Relaxed surfaces of ZrFe4Al (F-43m)

Miller indices refer to the conventional cell with roughly a = 6.9 Å. A slab's termination, or an adsorbate's site, needn't be the most stable one. Unless it was free, the lattice is the bulk crystal's, which may come from another functional.

A (110) slab (4 Al, 16 Fe and 4 Zr atoms, net moment 29.2 μB), relaxed in RPBE with the first 12 atoms held:
24
Lattice="4.8828 0 0 0 6.9054 0 0 0 23.5536" pbc="T T F"
Fe 2.441 5.956 6.349
Fe 0 2.724 6.353
Fe 1.213 0.844 7.459
Fe 3.67 0.844 7.459
Zr 2.441 3.452 7.522
Al 0 5.229 7.495
Fe 0 2.596 8.709
Fe 2.441 6.048 8.691
Zr 0 0 9.921
Al 2.441 1.726 9.921
Fe 1.212 4.31 9.921
Fe 3.671 4.31 9.921
Fe 0 2.586 11.137
Fe 2.441 6.047 11.148
Zr 2.441 3.482 12.31
Al 0 5.21 12.342
Fe 1.224 0.838 12.352
Fe 3.659 0.838 12.352
Fe 0 2.542 13.645
Fe 2.441 6.053 13.663
Al 2.441 1.745 14.569
Zr 0 0.014 14.743
Fe 1.213 4.268 14.728
Fe 3.67 4.268 14.728

A (110) slab (4 Al, 16 Fe and 4 Zr atoms, net moment 29.3 μB), relaxed in RPBE with the first 12 atoms held:
24
Lattice="4.8828 0 0 0 6.9054 0 0 0 23.5536" pbc="T T F"
Zr 0 0.011 6.304
Fe 1.216 4.267 6.307
Fe 3.667 4.267 6.307
Al 2.441 1.73 6.449
Fe 0 2.541 7.386
Fe 2.441 6.054 7.389
Fe 1.229 0.857 8.691
Fe 3.653 0.857 8.691
Zr 2.441 3.453 8.691
Al 0 5.179 8.691
Fe 0 2.596 9.921
Fe 2.441 6.048 9.903
Zr 0 0.005 11.099
Al 2.441 1.74 11.101
Fe 1.215 4.307 11.111
Fe 3.667 4.307 11.111
Fe 0 2.601 12.366
Fe 2.441 6.074 12.371
Zr 2.441 3.463 13.519
Al 0 5.241 13.534
Fe 1.212 0.855 13.594
Fe 3.67 0.855 13.594
Fe 0 2.739 14.71
Fe 2.441 5.963 14.707

A (110) slab with S added as an adsorbate (8 Al, 32 Fe, 1 S and 8 Zr atoms, net moment 58.9 μB), relaxed in RPBE with the first 24 atoms held:
49
Lattice="4.8828 6.9054 0 -4.8828 6.9054 0 0 0 23.5536" pbc="T T F"
Zr 0 0.011 6.304
Fe -1.216 4.267 6.307
Fe 1.216 4.267 6.307
Zr 0 6.916 6.304
Fe -1.216 11.173 6.307
Fe 1.216 11.173 6.307
Al -2.441 8.635 6.449
Al 2.441 8.635 6.449
Fe 0 2.541 7.386
Fe -2.441 6.054 7.389
Fe 2.441 6.054 7.389
Fe 0 9.446 7.386
Zr -2.441 3.453 8.691
Zr 2.441 3.453 8.691
Al 0 5.179 8.691
Fe -3.653 7.762 8.691
Fe -1.229 7.762 8.691
Fe 1.229 7.762 8.691
Fe 3.653 7.762 8.691
Al 0 12.084 8.691
Fe 0 2.596 9.921
Fe -2.441 6.048 9.903
Fe 2.441 6.048 9.903
Fe 0 9.501 9.921
Zr -0.002 0.008 11.099
Fe -1.213 4.31 11.135
Fe 1.222 4.307 11.108
Zr 0.001 6.908 11.101
Al -2.439 8.644 11.1
Al 2.44 8.658 11.119
Fe -1.211 11.213 11.109
Fe 1.214 11.212 11.113
Fe -0.002 2.614 12.373
Fe -2.446 6.054 12.382
Fe 2.447 6.067 12.369
Fe 0.009 9.503 12.361
Al 0.032 5.278 13.548
Zr -2.424 10.359 13.512
Al 0.014 12.146 13.52
Fe -3.662 7.779 13.563
Fe -1.221 7.763 13.584
Fe 1.218 7.753 13.582
Fe 3.694 7.752 13.586
Zr 2.446 10.343 13.604
Fe 2.476 5.967 14.69
Fe -0.023 9.622 14.701
Fe 0.037 2.702 14.767
Fe -2.518 6.018 14.765
S -1.179 4.401 15.71

A (110) slab with S added as an adsorbate (8 Al, 32 Fe, 1 S and 8 Zr atoms, net moment 59.5 μB), relaxed in RPBE with the first 24 atoms held:
49
Lattice="4.8828 6.9054 0 -4.8828 6.9054 0 0 0 23.5536" pbc="T T F"
Zr 0 0.011 6.304
Fe -1.216 4.267 6.307
Fe 1.216 4.267 6.307
Zr 0 6.916 6.304
Fe -1.216 11.173 6.307
Fe 1.216 11.173 6.307
Al -2.441 8.635 6.449
Al 2.441 8.635 6.449
Fe 0 2.541 7.386
Fe -2.441 6.054 7.389
Fe 2.441 6.054 7.389
Fe 0 9.446 7.386
Zr -2.441 3.453 8.691
Zr 2.441 3.453 8.691
Al 0 5.179 8.691
Fe -3.653 7.762 8.691
Fe -1.229 7.762 8.691
Fe 1.229 7.762 8.691
Fe 3.653 7.762 8.691
Al 0 12.084 8.691
Fe 0 2.596 9.921
Fe -2.441 6.048 9.903
Fe 2.441 6.048 9.903
Fe 0 9.501 9.921
Fe -1.214 4.306 11.117
Fe 1.214 4.308 11.103
Zr -4.879 6.906 11.104
Zr -0.004 6.906 11.104
Al -2.441 8.638 11.106
Al 2.441 8.653 11.11
Fe -1.214 11.213 11.103
Fe 1.214 11.212 11.117
Fe -0.008 2.606 12.366
Fe -2.441 6.037 12.375
Fe 2.441 6.066 12.356
Fe 0.008 9.511 12.366
Zr 2.441 3.473 13.514
Al -0.014 5.229 13.545
Al 0.014 12.134 13.545
Fe -3.696 7.727 13.574
Fe -1.187 7.727 13.574
Fe 1.223 7.759 13.581
Fe 3.66 7.759 13.581
Zr 2.441 10.35 13.554
Fe 2.441 5.974 14.693
Fe 0.086 2.698 14.751
Fe -2.441 6.018 14.777
Fe -0.086 9.603 14.751
S -2.443 8.524 15.448

A (110) slab with S added as an adsorbate (8 Al, 32 Fe, 1 S and 8 Zr atoms, net moment 59.3 μB), relaxed in RPBE with the first 24 atoms held:
49
Lattice="4.8828 6.9054 0 -4.8828 6.9054 0 0 0 23.5536" pbc="T T F"
Fe -2.441 5.956 6.349
Fe 2.441 5.956 6.349
Fe 0 2.724 6.353
Fe 0 9.629 6.353
Zr -2.441 3.452 7.522
Zr 2.441 3.452 7.522
Al 0 5.229 7.495
Fe -3.67 7.749 7.459
Fe -1.213 7.749 7.459
Fe 1.213 7.749 7.459
Fe 3.67 7.749 7.459
Al 0 12.135 7.495
Fe 0 2.596 8.709
Fe -2.441 6.048 8.691
Fe 2.441 6.048 8.691
Fe 0 9.501 8.709
Zr 0 0 9.921
Fe -1.212 4.31 9.921
Fe 1.212 4.31 9.921
Zr 0 6.905 9.921
Al -2.441 8.632 9.921
Al 2.441 8.632 9.921
Fe -1.212 11.215 9.921
Fe 1.212 11.215 9.921
Fe 0 2.592 11.144
Fe -2.439 6.048 11.15
Fe 2.439 6.048 11.15
Fe 0 9.492 11.134
Zr -2.438 3.482 12.31
Zr 2.438 3.482 12.31
Al 0 12.113 12.347
Al 0 5.209 12.378
Fe -3.658 7.744 12.352
Fe -1.222 7.743 12.362
Fe 1.222 7.743 12.362
Fe 3.658 7.744 12.352
Fe 0 2.545 13.641
Fe -2.451 6.047 13.649
Fe 2.45 6.047 13.649
Fe 0 9.476 13.616
Al -2.426 8.655 14.553
Al 2.426 8.655 14.553
Zr 0 0.015 14.749
Fe -1.218 11.166 14.723
Fe 1.218 11.166 14.723
Zr 0 6.876 14.84
Fe -1.242 4.205 14.856
Fe 1.242 4.205 14.856
S 0 5.03 16.575

A (110) slab (8 Al, 32 Fe and 8 Zr atoms, net moment 58.9 μB), relaxed in RPBE with the first 24 atoms held:
48
Lattice="4.8828 6.9054 0 -4.8828 6.9054 0 0 0 23.5536" pbc="T T F"
Zr 0 0.011 6.304
Fe -1.216 4.267 6.307
Fe 1.216 4.267 6.307
Zr 0 6.916 6.304
Fe -1.216 11.173 6.307
Fe 1.216 11.173 6.307
Al -2.441 8.635 6.449
Al 2.441 8.635 6.449
Fe 0 2.541 7.386
Fe -2.441 6.054 7.389
Fe 2.441 6.054 7.389
Fe 0 9.446 7.386
Zr -2.441 3.453 8.691
Zr 2.441 3.453 8.691
Al 0 5.179 8.691
Fe -3.653 7.762 8.691
Fe -1.229 7.762 8.691
Fe 1.229 7.762 8.691
Fe 3.653 7.762 8.691
Al 0 12.084 8.691
Fe 0 2.596 9.921
Fe -2.441 6.048 9.903
Fe 2.441 6.048 9.903
Fe 0 9.501 9.921
Zr -0.002 0.004 11.101
Fe -1.215 4.308 11.112
Fe 1.216 4.307 11.112
Zr 0.002 6.909 11.101
Al -2.441 8.645 11.103
Al 2.441 8.647 11.105
Fe -1.216 11.212 11.112
Fe 1.215 11.213 11.112
Fe -0.002 2.602 12.366
Fe -2.441 6.074 12.37
Fe 2.441 6.074 12.373
Fe 0.002 9.507 12.366
Zr -2.441 3.46 13.523
Zr 2.441 3.459 13.518
Al 0 5.241 13.536
Al 0 12.146 13.536
Fe -3.67 7.76 13.591
Fe -1.213 7.76 13.591
Fe 1.211 7.759 13.597
Fe 3.671 7.759 13.597
Fe 0.002 2.739 14.71
Fe -2.441 5.961 14.706
Fe 2.441 5.958 14.708
Fe -0.002 9.645 14.71
